Relaxed structures: F-43m HoNiSb(110) on F-43m CuCl(110)

3 cells of HoNiSb(110) on 4 of CuCl(110), with [1-1-2] along [1-10]; the film is strained by −1.9% and −1.9% in the plane and +1.4% along its normal. The learned potential PET-MAD placed the film on the substrate, for up to three pairs of terminations. DFT then relaxed up to 6 Å on each side of the interface, with the rest of the substrate held and the rest of the film rigid, and the same atoms of each slab alone.

The interface (48 Cl, 48 Cu, 30 Ho, 30 Ni and 30 Sb atoms), relaxed in r2SCAN+rVV10:
186
Lattice="7.5365 0 0 0 10.6583 0 0 0 57.6" pbc="T T F"
Cl 0.012 3.621 7.015
Cl 3.78 3.621 7.015
Cl 0.012 8.95 7.015
Cl 3.78 8.95 7.015
Cu 1.899 2.866 8.081
Cu 5.667 2.866 8.081
Cu 1.899 8.195 8.081
Cu 5.667 8.195 8.081
Cu 0.015 4.483 9.052
Cu 3.783 4.483 9.052
Cu 0.015 9.812 9.052
Cu 3.783 9.812 9.052
Cl 1.891 0.84 9.155
Cl 5.659 0.84 9.155
Cl 1.891 6.169 9.155
Cl 5.659 6.169 9.155
Cu 1.88 2.542 10.622
Cu 5.648 2.542 10.622
Cu 1.88 7.871 10.622
Cu 5.648 7.871 10.622
Cl 3.767 3.783 11.188
Cl 7.536 3.783 11.188
Cl 3.767 9.112 11.188
Cl 7.536 9.112 11.188
Cu 0 0 12.876
Cu 3.768 0 12.876
Cl 1.884 1.332 12.876
Cl 5.652 1.332 12.876
Cu 0 5.329 12.876
Cu 3.768 5.329 12.876
Cl 1.884 6.661 12.876
Cl 5.652 6.661 12.876
Cu 1.884 2.665 14.76
Cu 5.652 2.665 14.76
Cl 0 3.997 14.76
Cl 3.768 3.997 14.76
Cu 1.884 7.994 14.76
Cu 5.652 7.994 14.76
Cl 0 9.326 14.76
Cl 3.768 9.326 14.76
Cu 0 0 16.644
Cu 3.768 0 16.644
Cl 1.884 1.332 16.644
Cl 5.652 1.332 16.644
Cu 0 5.329 16.644
Cu 3.768 5.329 16.644
Cl 1.884 6.661 16.644
Cl 5.652 6.661 16.644
Cu 1.884 2.665 18.528
Cu 5.652 2.665 18.528
Cl 0 3.997 18.528
Cl 3.768 3.997 18.528
Cu 1.884 7.994 18.528
Cu 5.652 7.994 18.528
Cl 0 9.326 18.528
Cl 3.768 9.326 18.528
Cu 0 0 20.413
Cu 3.768 0 20.413
Cl 1.884 1.332 20.413
Cl 5.652 1.332 20.413
Cu 0 5.329 20.413
Cu 3.768 5.329 20.413
Cl 1.884 6.661 20.413
Cl 5.652 6.661 20.413
Cu 1.884 2.665 22.297
Cu 5.652 2.665 22.297
Cl 0 3.997 22.297
Cl 3.768 3.997 22.297
Cu 1.884 7.994 22.297
Cu 5.652 7.994 22.297
Cl 0 9.326 22.297
Cl 3.768 9.326 22.297
Cu 2.713 10.375 23.944
Cl 1.957 6.432 24.034
Cu 0.139 0.072 24.155
Cl 5.69 1.357 24.198
Cu 7.302 5.238 24.224
Cl 5.544 6.67 24.181
Cl 1.762 1.631 24.356
Cu 4.073 4.899 24.445
Cu 5.923 3.284 25.359
Cu 1.941 8.267 25.351
Cl 3.904 9.425 25.783
Cl 7.508 9.227 25.903
Cl 0.325 4.192 26.145
Cl 3.701 3.557 26.262
Cu 5.753 7.952 26.319
Cl 5.332 6.144 27.57
Cl 2.307 6.968 27.604
Cu 4.469 9.644 27.908
Cu 2.516 2.111 27.961
Cu 2.557 4.646 28.114
Cu 0.144 5.436 28.061
Cl 1.657 10.519 28.312
Cl 6.249 2.745 28.43
Cu 6.049 8.029 28.913
Ho 5.292 4.822 30.005
Ho 2.669 8.396 29.967
Ho 0.234 1.302 30.077
Sb 2.76 3.082 30.239
Sb 5.209 10.192 30.212
Ni 2.664 5.679 30.333
Sb 0.226 6.554 30.321
Ni 5.149 2.105 30.357
Ni 0.087 9.198 30.37
Sb 3.939 6.582 32.34
Ni 3.884 9.207 32.346
Ni 1.374 2.109 32.396
Sb 6.421 3.015 32.4
Ni 6.403 5.648 32.41
Ho 6.43 8.346 32.44
Sb 1.417 10.116 32.374
Ho 3.915 1.236 32.465
Ho 1.423 4.79 32.477
Ho 0.166 1.245 34.641
Ho 5.181 4.802 34.645
Ho 2.681 8.344 34.629
Ni 5.181 2.125 34.669
Sb 2.665 3.01 34.674
Ni 2.666 5.68 34.669
Sb 0.142 6.566 34.67
Ni 0.158 9.232 34.657
Sb 5.175 10.116 34.663
Ho 3.934 1.247 36.894
Ni 1.407 2.124 36.894
Sb 6.435 3.015 36.892
Ho 1.422 4.8 36.894
Ni 6.431 5.677 36.894
Sb 3.923 6.567 36.892
Ho 6.446 8.353 36.894
Ni 3.919 9.23 36.894
Sb 1.411 10.12 36.892
Ho 0.166 1.247 39.143
Ni 5.175 2.124 39.143
Sb 2.667 3.015 39.142
Ho 5.19 4.8 39.143
Ni 2.663 5.677 39.143
Sb 0.155 6.567 39.142
Ho 2.678 8.353 39.143
Ni 0.151 9.23 39.143
Sb 5.179 10.12 39.142
Ho 3.934 1.247 41.392
Ni 1.407 2.124 41.392
Sb 6.435 3.015 41.391
Ho 1.422 4.8 41.392
Ni 6.431 5.677 41.392
Sb 3.923 6.567 41.391
Ho 6.446 8.353 41.392
Ni 3.919 9.23 41.392
Sb 1.411 10.12 41.391
Ho 0.166 1.247 43.642
Ni 5.175 2.124 43.642
Sb 2.667 3.015 43.64
Ho 5.19 4.8 43.642
Ni 2.663 5.677 43.642
Sb 0.155 6.567 43.64
Ho 2.678 8.353 43.642
Ni 0.151 9.23 43.642
Sb 5.179 10.12 43.64
Ho 3.934 1.247 45.891
Ni 1.407 2.124 45.891
Sb 6.435 3.015 45.889
Ho 1.422 4.8 45.891
Ni 6.431 5.677 45.891
Sb 3.923 6.567 45.889
Ho 6.446 8.353 45.891
Ni 3.919 9.23 45.891
Sb 1.411 10.12 45.889
Ho 0.164 1.247 48.149
Ho 5.189 4.799 48.149
Ho 2.677 8.352 48.149
Ni 5.154 2.11 48.157
Sb 2.677 3.023 48.17
Ni 2.642 5.663 48.157
Sb 0.165 6.575 48.17
Ni 0.13 9.216 48.157
Sb 5.189 10.128 48.17
Ni 1.357 2.092 50.245
Ni 6.382 5.645 50.245
Ni 3.869 9.198 50.245
Ho 3.97 1.273 50.455
Sb 6.474 3.046 50.502
Ho 1.458 4.826 50.455
Sb 3.962 6.599 50.502
Ho 6.482 8.379 50.455
Sb 1.45 10.152 50.502

The strained slab of F-43m HoNiSb(110) alone (30 Ho, 30 Ni and 30 Sb atoms), relaxed in r2SCAN+rVV10:
90
Lattice="7.5365 0 0 0 10.6583 0 0 0 33.6" pbc="T T F"
Sb 2.647 2.992 6.608
Sb 0.135 6.545 6.608
Sb 5.159 10.097 6.608
Ho 0.139 1.22 6.719
Ho 5.163 4.773 6.719
Ho 2.651 8.325 6.719
Ni 5.119 2.076 6.911
Ni 2.607 5.629 6.911
Ni 0.095 9.181 6.911
Ho 3.907 1.217 8.94
Sb 6.42 2.996 8.938
Ho 1.395 4.77 8.94
Sb 3.908 6.548 8.938
Ho 6.419 8.323 8.94
Sb 1.396 10.101 8.938
Ni 1.333 2.059 8.95
Ni 6.357 5.612 8.95
Ni 3.845 9.165 8.95
Ho 0.13 1.21 11.188
Ni 5.151 2.095 11.198
Sb 2.631 2.98 11.192
Ho 5.155 4.763 11.188
Ni 2.638 5.647 11.198
Sb 0.119 6.533 11.192
Ho 2.642 8.316 11.188
Ni 0.126 9.2 11.198
Sb 5.143 10.085 11.192
Ho 3.905 1.216 13.432
Ni 1.378 2.093 13.432
Sb 6.406 2.983 13.431
Ho 1.393 4.769 13.432
Ni 6.402 5.645 13.432
Sb 3.894 6.536 13.431
Ho 6.417 8.321 13.432
Ni 3.89 9.198 13.432
Sb 1.382 10.089 13.431
Ho 0.137 1.216 15.681
Ni 5.146 2.093 15.681
Sb 2.638 2.983 15.68
Ho 5.161 4.769 15.681
Ni 2.634 5.645 15.681
Sb 0.126 6.536 15.68
Ho 2.649 8.321 15.681
Ni 0.122 9.198 15.681
Sb 5.15 10.089 15.68
Ho 3.905 1.216 17.931
Ni 1.378 2.093 17.931
Sb 6.406 2.983 17.929
Ho 1.393 4.769 17.931
Ni 6.402 5.645 17.931
Sb 3.894 6.536 17.929
Ho 6.417 8.321 17.931
Ni 3.89 9.198 17.931
Sb 1.382 10.089 17.929
Ho 0.137 1.216 20.18
Ni 5.146 2.093 20.18
Sb 2.638 2.983 20.179
Ho 5.161 4.769 20.18
Ni 2.634 5.645 20.18
Sb 0.126 6.536 20.179
Ho 2.649 8.321 20.18
Ni 0.122 9.198 20.18
Sb 5.15 10.089 20.179
Ho 3.905 1.216 22.429
Ni 1.378 2.093 22.429
Sb 6.406 2.983 22.428
Ho 1.393 4.769 22.429
Ni 6.402 5.645 22.429
Sb 3.894 6.536 22.428
Ho 6.417 8.321 22.429
Ni 3.89 9.198 22.429
Sb 1.382 10.089 22.428
Ho 0.135 1.215 24.687
Ni 5.125 2.079 24.695
Sb 2.648 2.991 24.709
Ho 5.16 4.768 24.687
Ni 2.613 5.631 24.695
Sb 0.135 6.544 24.709
Ho 2.647 8.321 24.687
Ni 0.101 9.184 24.695
Sb 5.16 10.097 24.709
Ni 1.328 2.061 26.784
Ni 6.353 5.614 26.784
Ni 3.84 9.166 26.784
Ho 3.941 1.242 26.994
Sb 6.445 3.015 27.041
Ho 1.429 4.794 26.994
Sb 3.933 6.568 27.041
Ho 6.453 8.347 26.994
Sb 1.421 10.12 27.041
